Relaxed point defects in Ni8La11Sb11 (C2)

Each is one defect in a periodic cell, named by the atoms that it adds and removes. Nearby atoms may have rearranged, and its site needn't be the most stable one. Unless it was free, the lattice is the bulk crystal's, which may come from another functional.

One La vacancy (La32Ni24Sb33, charge -3), loosely relaxed in r2SCAN+rVV10:
89
Lattice="-7.3199 9.8263 0.0052 -7.3199 -9.8263 0.0052 -4.4051 0 16.0789" pbc="T T T"
La -9.374 -4.797 0.673
La -2.053 -1.519 0.68
La -9.375 1.749 0.674
Sb -9.662 -1.51 0.797
Sb -2.351 1.765 0.816
Sb -9.663 5.041 0.811
Ni -11.71 -3.277 1.455
Ni -4.386 0 1.478
Ni -11.704 3.277 1.467
La -6.622 -1.753 2.073
La -13.946 1.524 2.068
La -6.627 4.8 2.063
Sb -6.544 -5.037 2.349
Sb -13.863 -1.768 2.362
Sb -6.53 1.508 2.352
Ni -8.774 -6.554 2.917
Ni -8.774 -0.015 2.919
Ni -8.784 6.548 2.937
Sb -11.003 -5.038 3.495
Sb -3.686 -1.759 3.5
Sb -11.001 1.51 3.495
La -10.93 -1.764 3.822
La -10.937 4.797 3.839
La -3.594 1.524 3.893
Ni -5.825 -3.261 4.407
Ni -13.145 0.001 4.373
Ni -5.85 3.293 4.374
Sb -7.92 -8.087 5.096
Sb -7.913 -1.537 5.105
Sb -7.909 5.038 5.096
La -8.168 -4.835 5.188
La -8.167 1.747 5.154
La -8.19 8.354 5.192
La -12.29 -4.815 6.529
La -4.954 -1.454 6.526
La -12.327 1.773 6.502
Sb -12.568 -1.505 6.662
Sb -5.261 1.766 6.678
Sb -12.569 5.064 6.676
Ni -7.204 -6.525 7.265
Ni -7.331 -0.048 7.308
Ni -7.307 6.517 7.305
Sb -9.523 -5.326 8.042
La -9.522 -1.883 8.048
Sb -9.523 1.35 8.04
La -9.521 4.72 8.041
Sb -9.522 7.909 8.042
Ni -11.841 -6.526 8.821
Ni -11.715 -0.047 8.777
Ni -11.734 6.514 8.78
Sb -6.472 -1.506 9.421
Sb -13.784 1.768 9.406
Sb -6.475 5.065 9.408
La -6.752 -4.815 9.556
La -14.092 -1.446 9.559
La -6.72 1.772 9.583
La -10.875 -4.835 10.896
La -10.878 1.748 10.929
La -10.853 8.353 10.891
Sb -11.123 -8.088 10.988
Sb -11.133 -1.536 10.979
Sb -11.133 5.038 10.989
Ni -13.219 -3.261 11.678
Ni -5.898 0 11.712
Ni -13.194 3.292 11.71
La -15.448 1.524 12.187
La -8.107 4.797 12.247
La -8.116 -1.767 12.257
Sb -8.038 -5.039 12.588
Sb -15.357 -1.759 12.583
Sb -8.041 1.51 12.592
Ni -10.26 6.55 13.147
Ni -10.267 -6.555 13.166
Ni -10.27 -0.015 13.165
Sb -12.497 -5.037 13.734
Sb -5.18 -1.766 13.724
Sb -12.515 1.508 13.733
La -12.424 -1.752 14.011
La -5.095 1.526 14.016
La -12.417 4.802 14.019
Ni -7.334 -3.277 14.628
Ni -14.659 -0.001 14.607
Ni -7.339 3.278 14.619
Sb -9.383 -1.511 15.287
Sb -16.694 1.764 15.269
Sb -9.381 5.041 15.273
La -9.668 -4.802 15.41
La -16.991 -1.519 15.405
La -9.669 1.752 15.41

One La vacancy (La32Ni24Sb33, charge -2, atomic moments summing to 0.9 μB), loosely relaxed in r2SCAN+rVV10:
89
Lattice="-7.3199 9.8263 0.0052 -7.3199 -9.8263 0.0052 -4.4051 0 16.0789" pbc="T T T"
La -9.37 -4.791 0.667
La -2.055 -1.519 0.677
La -9.368 1.755 0.67
Sb -9.664 -1.51 0.795
Sb -2.355 1.766 0.815
Sb -9.665 5.044 0.812
Ni -11.712 -3.278 1.453
Ni -4.388 0 1.479
Ni -11.705 3.278 1.467
La -6.625 -1.757 2.065
La -13.949 1.525 2.059
La -6.634 4.796 2.05
Sb -6.546 -5.04 2.349
Sb -6.533 1.505 2.348
Sb -13.866 -1.768 2.36
Ni -8.777 -6.556 2.918
Ni -8.775 -0.016 2.917
Ni -8.784 6.549 2.941
Sb -11.007 -5.04 3.481
Sb -3.69 -1.761 3.498
Sb -11.005 1.507 3.482
La -10.931 -1.761 3.814
La -10.94 4.796 3.833
La -3.6 1.523 3.882
Ni -5.828 -3.265 4.413
Ni -13.15 0.003 4.373
Ni -5.855 3.287 4.378
Sb -7.911 -8.077 5.094
Sb -7.914 -1.536 5.103
La -8.174 1.749 5.143
Sb -7.916 5.038 5.095
La -8.183 -4.826 5.162
La -8.196 8.35 5.195
La -12.289 -4.809 6.494
La -4.949 -1.454 6.523
La -12.307 1.761 6.489
Sb -12.568 -1.504 6.662
Sb -5.278 1.779 6.676
Sb -12.591 5.061 6.683
Ni -7.274 -6.567 7.305
Ni -7.324 -0.038 7.305
Ni -7.302 6.511 7.306
Sb -9.523 -5.292 8.041
La -9.519 -1.867 8.048
Sb -9.521 1.349 8.04
La -9.522 4.718 8.04
Sb -9.522 7.896 8.041
Ni -11.776 -6.561 8.783
Ni -11.719 -0.038 8.778
Ni -11.741 6.509 8.776
Sb -6.472 -1.503 9.42
Sb -13.763 1.779 9.407
Sb -6.454 5.064 9.401
La -6.758 -4.803 9.592
La -14.094 -1.453 9.561
La -6.734 1.763 9.594
La -10.858 -4.826 10.92
La -10.868 1.747 10.94
La -10.848 8.351 10.888
Sb -11.132 -8.078 10.99
Sb -11.133 -1.534 10.981
Sb -11.128 5.04 10.99
Ni -13.215 -3.265 11.671
Ni -5.895 0.001 11.71
Ni -13.188 3.287 11.705
La -15.444 1.523 12.202
La -8.117 -1.766 12.264
La -8.105 4.799 12.254
Sb -8.036 -5.04 12.605
Sb -15.353 -1.76 12.587
Sb -8.037 1.508 12.604
Ni -10.26 6.551 13.144
Ni -10.267 -6.556 13.166
Ni -10.268 -0.017 13.168
Sb -12.498 -5.04 13.735
Sb -5.179 -1.768 13.725
Sb -12.511 1.506 13.734
La -12.419 -1.756 14.019
La -5.095 1.523 14.025
La -12.409 4.799 14.033
Ni -7.333 -3.278 14.631
Ni -14.656 0.001 14.605
Ni -7.34 3.279 14.619
Sb -9.381 -1.511 15.289
Sb -16.689 1.765 15.27
Sb -9.38 5.045 15.272
La -9.675 -4.794 15.418
La -16.988 -1.518 15.407
La -9.677 1.756 15.415

One Sb vacancy (La33Ni24Sb32, charge +1), loosely relaxed in r2SCAN+rVV10:
89
Lattice="-7.3199 9.8263 0.0052 -7.3199 -9.8263 0.0052 -4.4051 0 16.0789" pbc="T T T"
La -9.373 -4.809 0.677
La -2.058 -1.537 0.673
La -9.373 1.742 0.672
Sb -9.67 -1.526 0.807
Sb -2.347 1.757 0.812
Sb -9.667 5.024 0.801
Ni -11.708 -3.298 1.478
Ni -4.394 -0.016 1.463
Ni -11.715 3.266 1.467
La -6.634 -1.773 2.056
La -13.949 1.507 2.064
La -6.627 4.779 2.065
Sb -6.555 -5.062 2.383
Sb -13.864 -1.785 2.355
Sb -6.543 1.488 2.359
Ni -8.784 -0.025 2.934
Ni -8.779 6.524 2.933
Ni -8.786 -6.554 2.972
Sb -11 -5.041 3.521
Sb -3.703 -1.776 3.487
Sb -11.005 1.507 3.487
La -10.948 -1.757 3.818
La -3.622 1.512 3.821
La -10.93 4.791 3.822
Ni -5.885 -3.291 4.409
Ni -13.17 -0.005 4.399
Ni -5.818 3.308 4.433
Sb -7.939 -8.075 5.1
Sb -7.936 -1.533 5.101
La -8.174 1.753 5.143
Sb -7.888 5.032 5.122
La -8.178 8.3 5.14
La -8.185 -4.809 5.22
La -12.259 -4.775 6.547
La -4.999 -1.487 6.489
La -12.296 1.774 6.487
Sb -12.573 -1.49 6.673
Sb -5.257 1.797 6.668
Sb -12.564 5.091 6.673
Ni -7.1 -6.617 7.235
Ni -7.338 -0.033 7.313
Ni -7.264 6.55 7.296
La -9.524 -8.238 8.049
La -9.523 -1.785 8.049
Sb -9.525 1.4 8.045
La -9.524 4.775 8.041
Sb -9.524 8.003 8.043
Ni -11.711 -0.034 8.777
Ni -11.781 6.551 8.795
Ni -11.948 -6.616 8.854
Sb -6.471 -1.487 9.416
Sb -13.791 1.796 9.421
Sb -6.486 5.089 9.419
La -6.79 -4.77 9.541
La -14.051 -1.484 9.603
La -6.749 1.773 9.604
La -10.864 -4.809 10.869
La -10.876 1.751 10.947
La -10.867 8.303 10.949
Sb -11.111 -8.072 10.99
Sb -11.112 -1.533 10.989
Sb -11.16 5.032 10.968
Ni -13.163 -3.291 11.68
Ni -5.879 -0.005 11.693
Ni -13.232 3.309 11.655
La -8.103 -1.76 12.267
La -15.427 1.509 12.264
La -8.118 4.793 12.27
Sb -8.048 -5.04 12.567
Sb -15.345 -1.776 12.603
Sb -8.041 1.508 12.605
Ni -10.261 -6.554 13.117
Ni -10.264 -0.024 13.156
Ni -10.27 6.525 13.156
Sb -12.493 -5.062 13.707
Sb -5.183 -1.783 13.738
Sb -12.506 1.489 13.731
La -12.415 -1.771 14.033
La -5.098 1.509 14.027
La -12.423 4.782 14.023
Ni -7.341 -3.296 14.611
Ni -14.656 -0.015 14.625
Ni -7.333 3.267 14.624
Sb -9.379 -1.525 15.283
Sb -16.702 1.757 15.278
Sb -9.382 5.023 15.289
La -9.674 -4.811 15.413
La -16.989 -1.537 15.416
La -9.676 1.743 15.418

One Sb vacancy (La33Ni24Sb32, charge +2, atomic moments summing to 0.3 μB), loosely relaxed in r2SCAN+rVV10:
89
Lattice="-7.3199 9.8263 0.0052 -7.3199 -9.8263 0.0052 -4.4051 0 16.0789" pbc="T T T"
La -9.376 -4.807 0.681
La -2.059 -1.535 0.671
La -9.373 1.744 0.672
Sb -9.672 -1.523 0.81
Sb -2.35 1.758 0.812
Sb -9.668 5.026 0.798
Ni -11.708 -3.296 1.482
Ni -4.394 -0.015 1.463
Ni -11.715 3.267 1.465
La -6.635 -1.77 2.05
La -13.95 1.506 2.055
La -6.624 4.78 2.062
Sb -6.551 -5.064 2.377
Sb -13.866 -1.785 2.355
Sb -6.545 1.488 2.361
Ni -8.784 -0.026 2.938
Ni -8.779 6.523 2.932
Ni -8.786 -6.551 2.976
Sb -11 -5.039 3.527
Sb -3.703 -1.777 3.484
Sb -11.008 1.505 3.483
La -10.946 -1.762 3.822
La -3.626 1.514 3.815
La -10.931 4.788 3.812
Ni -5.888 -3.292 4.407
Ni -13.168 -0.012 4.394
Ni -5.82 3.322 4.443
Sb -7.948 -8.076 5.099
Sb -7.936 -1.532 5.1
La -8.175 1.755 5.136
Sb -7.902 5.033 5.116
La -8.184 8.298 5.132
La -8.173 -4.809 5.192
La -12.283 -4.766 6.54
La -5.003 -1.484 6.485
La -12.288 1.769 6.473
Sb -12.578 -1.486 6.673
Sb -5.251 1.798 6.664
Sb -12.567 5.1 6.668
Ni -7.055 -6.646 7.216
Ni -7.346 -0.033 7.316
Ni -7.265 6.548 7.293
La -9.525 -8.29 8.042
La -9.523 -1.767 8.049
Sb -9.524 1.418 8.044
La -9.524 4.783 8.044
Sb -9.524 8.001 8.044
Ni -11.702 -0.033 8.772
Ni -11.782 6.547 8.796
Ni -11.992 -6.645 8.874
Sb -6.469 -1.485 9.415
Sb -13.798 1.797 9.426
Sb -6.48 5.1 9.42
La -6.767 -4.764 9.55
La -14.043 -1.485 9.605
La -6.758 1.768 9.615
La -10.873 -4.807 10.896
Sb -11.101 -8.075 10.991
Sb -11.114 -1.531 10.99
La -10.875 1.755 10.953
Sb -11.147 5.034 10.974
La -10.867 8.297 10.956
Ni -13.229 3.323 11.646
Ni -13.16 -3.292 11.682
Ni -5.882 -0.013 11.696
La -8.104 -1.766 12.263
La -15.422 1.515 12.277
La -8.118 4.79 12.278
Sb -8.048 -5.039 12.565
Sb -15.343 -1.776 12.607
Sb -8.039 1.506 12.608
Ni -10.263 -6.55 13.114
Ni -10.264 -0.025 13.152
Ni -10.268 6.524 13.158
Sb -12.496 -5.063 13.713
Sb -5.181 -1.785 13.737
Sb -12.504 1.489 13.729
La -12.416 -1.77 14.038
La -5.097 1.507 14.035
La -12.423 4.782 14.028
Ni -7.34 -3.296 14.609
Ni -14.654 -0.014 14.628
Ni -7.332 3.268 14.626
Sb -9.377 -1.522 15.28
Sb -16.699 1.76 15.279
Sb -9.379 5.028 15.291
La -9.671 -4.809 15.41
La -16.989 -1.534 15.419
La -9.677 1.745 15.42

One interstitial Ni atom (La33Ni25Sb33, charge +2, atomic moments summing to 1.6 μB), relaxed in r2SCAN+rVV10:
91
Lattice="-7.3199 9.8263 0.0052 -7.3199 -9.8263 0.0052 -4.4051 0 16.0789" pbc="T T T"
La -2.071 -1.519 0.65
La -9.362 1.786 0.629
La -9.384 -4.818 0.671
Sb -9.68 -1.487 0.781
Sb -2.374 1.761 0.79
Sb -9.673 5.047 0.789
Ni -11.712 -3.2 1.486
Ni -4.406 -0.004 1.454
Ni -11.72 3.297 1.453
La -13.993 1.541 2.017
La -6.639 4.771 2.032
La -6.624 -1.772 2.052
Ni -11.625 -0.508 2.07
Sb -6.548 -5.044 2.339
Sb -13.864 -1.778 2.35
Sb -6.554 1.484 2.346
Ni -8.798 -6.57 2.932
Ni -8.796 -0.024 2.926
Ni -8.829 6.501 2.94
Sb -11.02 -5.078 3.481
Sb -3.691 -1.765 3.477
Sb -11.015 1.526 3.452
La -3.626 1.498 3.817
La -10.944 4.805 3.817
La -10.871 -1.92 4.043
Ni -13.122 -0.009 4.315
Ni -5.839 -3.266 4.386
Ni -5.859 3.276 4.376
Sb -7.913 -8.075 5.076
La -8.167 -4.811 5.148
Sb -7.871 -1.511 5.105
Sb -7.906 5.038 5.083
La -8.165 1.751 5.153
La -8.183 8.309 5.154
La -12.319 -4.787 6.507
La -4.971 -1.491 6.502
La -12.321 1.781 6.506
Sb -12.597 -1.479 6.703
Sb -5.255 1.789 6.665
Sb -12.571 5.066 6.669
Ni -7.311 -6.565 7.291
Ni -7.302 -0.004 7.302
Ni -7.314 6.538 7.296
Sb -9.523 -5.157 8.033
Sb -9.523 1.392 8.028
Sb -9.512 7.943 8.045
La -9.519 -8.356 8.051
La -9.509 -1.806 8.08
La -9.521 4.745 8.054
Ni -11.733 -6.561 8.776
Ni -11.729 -0.004 8.782
Ni -11.727 6.538 8.779
Sb -6.461 -1.476 9.412
Sb -13.785 1.798 9.417
Sb -6.465 5.075 9.413
La -6.734 -4.76 9.589
La -14.059 -1.483 9.61
La -6.738 1.791 9.591
La -10.866 -4.793 10.93
La -10.865 1.765 10.932
La -10.871 8.313 10.938
Sb -11.125 -8.068 10.989
Sb -11.122 -1.514 10.989
Sb -11.121 5.034 10.988
Ni -13.202 -3.266 11.694
Ni -5.885 0.015 11.687
Ni -13.199 3.292 11.685
La -8.113 -1.758 12.25
La -15.433 1.521 12.256
La -8.112 4.792 12.253
Sb -8.037 -5.039 12.593
Sb -15.355 -1.767 12.595
Sb -8.039 1.512 12.596
Ni -10.27 -6.557 13.148
Ni -10.266 6.532 13.148
Ni -10.268 -0.009 13.15
Sb -12.51 -5.046 13.737
Sb -5.198 -1.773 13.72
Sb -12.503 1.503 13.722
La -12.416 -1.754 14.002
La -5.105 1.521 14.015
La -12.42 4.795 14.019
Ni -7.338 -3.276 14.615
Ni -14.652 0 14.596
Ni -7.343 3.278 14.622
Sb -9.388 -1.506 15.272
Sb -16.702 1.771 15.275
Sb -9.378 5.06 15.28
La -9.678 -4.794 15.396
La -17.027 -1.511 15.36
La -9.688 1.761 15.398

One interstitial Ni atom (La33Ni25Sb33, charge +3, atomic moments summing to 0.8 μB), relaxed in r2SCAN+rVV10:
91
Lattice="-7.3199 9.8263 0.0052 -7.3199 -9.8263 0.0052 -4.4051 0 16.0789" pbc="T T T"
La -2.062 -1.535 0.643
La -9.372 -4.807 0.656
La -9.388 1.722 0.66
Sb -9.69 -1.537 0.828
Sb -2.369 1.756 0.813
Sb -9.727 5.032 0.792
Ni -11.764 -3.313 1.544
Ni -4.381 -0.032 1.473
Ni -11.725 3.249 1.471
La -6.714 4.595 1.806
La -6.633 -1.798 2.047
La -13.96 1.513 2.058
Sb -6.543 -5.071 2.358
Sb -13.852 -1.784 2.395
Sb -6.536 1.434 2.358
Ni -8.749 -6.605 2.925
Ni -8.779 -0.031 2.922
Ni -8.766 6.517 2.929
Sb -11.021 -5.049 3.49
Sb -3.681 -1.788 3.472
Sb -11.012 1.508 3.483
La -3.625 1.487 3.835
La -10.952 4.764 3.831
Ni -5.981 6.001 3.758
La -10.911 -1.741 3.867
Ni -5.833 -3.27 4.4
Ni -13.164 0.027 4.403
Ni -5.855 3.367 4.376
Sb -7.917 -8.059 5.107
Sb -7.892 -1.521 5.1
La -8.182 1.732 5.14
Sb -7.896 5.06 5.115
La -8.167 -4.798 5.161
La -8.199 8.34 5.183
La -4.977 -1.486 6.497
La -12.301 1.792 6.498
La -12.28 -4.756 6.554
Sb -12.577 -1.47 6.684
Sb -5.259 1.814 6.666
Sb -12.567 5.079 6.681
Ni -7.306 -6.562 7.306
Ni -7.306 -0.004 7.301
Ni -7.318 6.536 7.324
Sb -9.509 1.394 8.044
La -9.521 -8.363 8.065
Sb -9.5 -5.167 8.063
La -9.516 -1.807 8.073
La -9.534 4.741 8.086
Sb -9.515 7.938 8.063
Ni -11.724 -6.575 8.788
Ni -11.725 -0.002 8.783
Ni -11.729 6.543 8.784
Sb -6.45 -1.476 9.415
Sb -13.771 1.797 9.424
Sb -6.454 5.071 9.426
La -6.727 -4.765 9.604
La -14.047 -1.489 9.607
La -6.729 1.78 9.598
La -10.863 1.751 10.945
Sb -11.122 -8.075 11.004
La -10.863 -4.795 10.951
Sb -11.123 -1.521 11.002
Sb -11.119 5.032 11.001
La -10.865 8.31 10.95
Ni -13.201 -3.275 11.702
Ni -5.88 0.002 11.697
Ni -13.199 3.277 11.704
La -8.101 4.779 12.248
La -8.109 -1.771 12.254
La -15.428 1.503 12.266
Sb -8.035 -5.062 12.612
Sb -15.347 -1.782 12.611
Sb -8.025 1.494 12.603
Ni -10.269 -6.582 13.162
Ni -10.266 -0.024 13.162
Ni -10.265 6.528 13.154
Sb -12.511 -5.077 13.734
Sb -5.185 -1.798 13.733
Sb -12.502 1.477 13.74
La -12.423 -1.781 14.039
La -5.099 1.493 14.036
La -12.422 4.771 14.018
Ni -7.348 -3.297 14.618
Ni -14.661 -0.028 14.64
Ni -7.332 3.247 14.625
Sb -9.354 5.028 15.244
Sb -9.377 -1.53 15.277
Sb -16.699 1.746 15.289
La -9.707 -4.812 15.398
La -16.995 -1.544 15.396
La -9.673 1.722 15.395

One interstitial Sb atom (La33Ni24Sb34, charge +1), loosely relaxed in r2SCAN+rVV10:
91
Lattice="-7.3199 9.8263 0.0052 -7.3199 -9.8263 0.0052 -4.4051 0 16.0789" pbc="T T T"
La -9.38 -4.805 0.671
La -2.061 -1.525 0.652
La -9.376 1.757 0.66
Sb -9.671 -1.515 0.773
Sb -2.361 1.764 0.789
Sb -9.67 5.036 0.782
Ni -4.397 -0.01 1.438
Ni -11.715 3.269 1.441
Ni -11.726 -3.296 1.452
La -6.622 -1.775 1.981
La -13.973 1.522 2.031
La -6.639 4.784 2.04
Sb -6.551 -5.054 2.33
Sb -13.897 -1.777 2.329
Sb -6.545 1.491 2.314
Ni -8.813 -6.561 2.924
Ni -8.778 -0.016 2.866
Ni -8.79 6.529 2.9
Sb -11.047 1.533 3.406
Sb -11.023 -5.047 3.488
Sb -3.716 -1.772 3.456
La -10.983 -1.773 3.736
La -3.64 1.519 3.798
La -10.94 4.784 3.787
Ni -5.8 -3.278 4.347
Ni -13.236 0.027 4.335
Ni -5.843 3.306 4.395
Sb -7.803 -1.572 4.979
Sb -7.968 -8.062 5.07
La -8.183 -4.789 5.136
La -8.18 1.829 5.081
Sb -7.939 5.068 5.085
La -8.27 8.327 5.089
Sb -10.156 -0.281 6.331
La -12.367 1.897 6.427
La -12.32 -4.756 6.494
La -4.998 -1.464 6.479
Sb -12.803 -1.507 6.655
Sb -5.282 1.809 6.655
Sb -12.584 5.128 6.655
Ni -7.441 0.024 7.229
Ni -7.316 -6.564 7.307
Ni -7.396 6.529 7.326
La -9.534 -8.375 8.028
Sb -9.527 -5.244 8.03
La -9.542 4.812 8.045
Sb -9.53 7.981 8.044
Sb -9.446 1.572 8.251
La -9.341 -2.085 8.412
Ni -11.663 0.033 8.614
Ni -11.738 -6.565 8.784
Ni -11.732 6.561 8.785
Sb -13.768 1.785 9.396
Sb -6.462 5.078 9.41
Sb -6.368 -1.459 9.453
La -6.712 -4.788 9.599
La -14.047 -1.49 9.613
La -6.656 1.788 9.638
Sb -11.079 -8.074 11.004
La -10.867 -4.814 10.962
Sb -11.145 -1.511 11.047
La -10.904 1.752 11.017
Sb -11.117 5.036 10.997
La -10.827 8.306 10.968
Ni -13.205 -3.274 11.695
Ni -5.839 0.015 11.724
Ni -13.203 3.293 11.694
La -8.077 -1.752 12.289
La -15.408 1.514 12.267
La -8.1 4.784 12.258
Sb -8.028 -5.04 12.589
Sb -15.335 -1.777 12.611
Sb -8.02 1.512 12.599
Ni -10.249 -6.568 13.144
Ni -10.25 -0.02 13.175
Ni -10.251 6.524 13.158
Sb -12.5 -5.061 13.741
Sb -5.166 -1.784 13.735
Sb -12.509 1.487 13.76
La -12.414 -1.77 14.047
La -5.086 1.513 14.034
La -12.412 4.785 14.031
Ni -7.333 -3.285 14.598
Ni -14.65 -0.013 14.606
Ni -7.331 3.269 14.613
Sb -9.366 -1.519 15.263
Sb -16.694 1.758 15.268
Sb -9.378 5.029 15.272
La -9.674 -4.8 15.392
La -16.993 -1.526 15.41
La -9.661 1.747 15.397

One interstitial Sb atom (La33Ni24Sb34, charge +3), loosely relaxed in r2SCAN+rVV10:
91
Lattice="-7.3199 9.8263 0.0052 -7.3199 -9.8263 0.0052 -4.4051 0 16.0789" pbc="T T T"
La -2.041 -1.542 0.626
La -9.39 -4.817 0.67
La -9.38 1.739 0.659
Sb -9.681 -1.532 0.811
Sb -2.359 1.737 0.786
Sb -9.679 5.018 0.778
Ni -11.733 -3.308 1.469
Ni -4.403 -0.042 1.453
Ni -11.722 3.249 1.47
La -6.623 -1.802 2.009
La -13.959 1.483 2.047
La -6.656 4.76 2.032
Sb -13.88 -1.808 2.333
Sb -6.555 1.467 2.344
Sb -6.562 -5.095 2.358
Ni -8.811 -6.592 2.919
Ni -8.805 0.017 2.868
Ni -8.802 6.509 2.902
Sb -3.665 -1.78 3.396
Sb -11.057 -5.046 3.473
Sb -11.019 1.5 3.482
La -10.988 -1.77 3.799
La -3.629 1.533 3.779
La -10.939 4.788 3.768
Ni -13.188 -0.025 4.382
Ni -5.863 3.284 4.394
Ni -5.904 -3.172 4.669
Sb -7.971 -1.414 4.931
Sb -7.941 -8.127 5.089
La -8.252 -4.901 5.106
La -8.193 1.787 5.144
Sb -7.943 5.022 5.087
La -8.178 8.273 5.116
La -4.682 -1.225 6.336
La -12.329 -4.773 6.5
La -12.313 1.676 6.486
Sb -12.439 4.882 6.649
Sb -12.637 -1.517 6.662
Sb -5.274 1.853 6.666
Sb -7.023 -2.908 7.216
Ni -7.305 -6.605 7.297
Ni -7.238 -0.211 7.274
Ni -7.319 6.518 7.309
Sb -9.502 1.342 8.036
La -9.505 -8.372 8.068
Sb -9.581 -5.229 8.059
La -9.739 -1.83 8.147
La -9.468 4.72 8.078
Sb -9.498 7.899 8.056
Ni -11.921 6.626 8.625
Ni -11.757 -6.588 8.788
Ni -11.779 -0.025 8.804
Sb -13.776 1.75 9.428
Sb -6.454 5.06 9.429
La -14.056 -1.519 9.627
Sb -6.386 -1.378 9.576
La -6.743 1.805 9.611
La -6.771 -4.869 9.67
Sb -11.12 -8.096 11.002
La -10.874 -4.829 10.96
La -10.86 1.736 10.952
Sb -11.129 5.021 10.98
La -10.805 8.288 10.963
Sb -11.151 -1.535 11.057
Ni -13.203 -3.288 11.716
Ni -13.197 3.257 11.702
Ni -5.847 0.036 11.766
La -8.128 -1.783 12.3
La -15.425 1.494 12.285
La -8.107 4.775 12.28
Sb -8.049 -5.069 12.634
Sb -15.338 -1.793 12.625
Sb -8.029 1.49 12.607
Ni -10.257 6.512 13.144
Ni -10.259 -6.587 13.164
Ni -10.261 -0.036 13.166
Sb -12.508 -5.081 13.746
Sb -5.182 -1.81 13.71
Sb -12.502 1.467 13.742
La -5.088 1.499 14.041
La -12.412 4.765 14.031
La -12.421 -1.789 14.06
Ni -7.343 -3.312 14.616
Ni -14.656 -0.034 14.631
Ni -7.341 3.248 14.627
Sb -9.375 -1.532 15.281
Sb -16.696 1.738 15.29
Sb -9.384 5.014 15.28
La -9.691 -4.826 15.418
La -16.997 -1.549 15.408
La -9.683 1.734 15.409

One interstitial Sb atom (La33Ni24Sb34, charge -1), loosely relaxed in r2SCAN+rVV10:
91
Lattice="-7.3199 9.8263 0.0052 -7.3199 -9.8263 0.0052 -4.4051 0 16.0789" pbc="T T T"
La -2.099 -1.545 0.64
La -9.403 -4.833 0.661
Sb -9.64 -1.518 0.708
La -9.374 1.747 0.662
Sb -2.354 1.724 0.784
Sb -9.689 5.016 0.792
Ni -11.801 -3.339 1.305
Ni -4.417 -0.019 1.445
Ni -11.721 3.261 1.454
La -6.638 -1.798 2.004
La -13.965 1.502 2.043
La -6.663 4.753 2.017
Sb -6.561 -5.077 2.336
Sb -6.559 1.475 2.335
Sb -6.662 8.019 2.259
Ni -8.769 -6.636 2.891
Ni -8.759 -0.019 2.87
Ni -8.818 6.497 2.91
Sb -11.066 -5.142 3.379
Sb -3.716 -1.795 3.47
La -11.093 -1.68 3.488
Sb -11.026 1.525 3.469
La -3.636 1.485 3.808
La -10.956 4.783 3.818
Ni -5.857 -3.301 4.365
Ni -13.249 0.038 4.38
Ni -5.91 3.224 4.373
Sb -7.74 -1.449 4.998
Sb -7.938 -8.085 5.082
La -8.23 -4.831 5.137
La -8.187 1.74 5.148
Sb -7.93 5.012 5.084
La -8.231 8.287 5.1
Sb -10.158 -2.471 6.096
La -12.272 -4.797 6.465
La -4.956 -1.518 6.508
La -12.311 1.766 6.494
Sb -12.804 -1.408 6.72
Sb -5.253 1.781 6.671
Sb -12.589 5.053 6.663
Ni -7.276 -6.586 7.297
Ni -7.333 6.502 7.293
Ni -7.206 0.046 7.359
La -9.508 -8.397 8.035
La -9.518 4.732 8.038
Sb -9.498 7.921 8.045
Sb -9.515 1.404 8.059
Sb -9.475 -5.27 8.178
La -9.296 -1.674 8.663
Ni -11.74 -6.588 8.807
Ni -11.682 6.523 8.799
Ni -11.78 0.037 8.858
Sb -13.776 1.787 9.424
Sb -6.454 5.057 9.398
Sb -6.279 -1.473 9.496
La -6.698 -4.784 9.596
La -14.06 -1.504 9.627
La -6.714 1.783 9.609
Sb -11.107 -8.086 11.002
La -10.877 -4.813 10.96
La -10.866 1.763 10.958
Sb -11.101 5.028 10.995
La -10.781 8.305 10.961
Sb -11.205 -1.513 11.148
Ni -13.23 -3.288 11.725
Ni -5.833 0.005 11.738
Ni -13.197 3.28 11.703
La -8.098 4.764 12.246
La -8.081 -1.765 12.305
La -15.416 1.514 12.252
Sb -8.034 -5.046 12.582
Sb -15.33 -1.785 12.619
Sb -8.021 1.49 12.605
Ni -10.248 6.511 13.146
Ni -10.244 -6.583 13.158
Ni -10.256 -0.016 13.187
Sb -5.164 -1.788 13.731
Sb -12.504 1.492 13.743
Sb -12.507 -5.075 13.75
La -5.082 1.505 14.037
La -12.423 4.778 14.025
La -12.42 -1.784 14.064
Ni -7.349 -3.299 14.596
Ni -14.652 -0.004 14.596
Ni -7.341 3.244 14.615
Sb -9.397 4.999 15.234
Sb -9.394 -1.527 15.272
Sb -16.689 1.747 15.275
La -9.679 -4.822 15.403
La -17.003 -1.541 15.389
La -9.679 1.742 15.417
